Relaxed surfaces of Cu2BN (R3m)

Miller indices refer to the conventional cell with roughly a = 2.5 Å, c = 25.4 Å. A slab's termination, or an adsorbate's site, needn't be the most stable one. Unless it was free, the lattice is the bulk crystal's, which may come from another functional.

A (0001) slab (2 B, 4 Cu and 2 N atoms), relaxed in r2SCAN with the first 4 atoms held:
8
Lattice="2.4922 0 0 -1.2461 2.1583 0 0 0 28.2113" pbc="T T F"
B 0 0 12.445
N 0 1.439 12.445
Cu 0 1.439 15.766
Cu 1.246 0.719 17.819
Cu 0 0 7.1
Cu 0 1.439 9.138
N 1.246 0.719 21.16
B 0 1.439 21.152
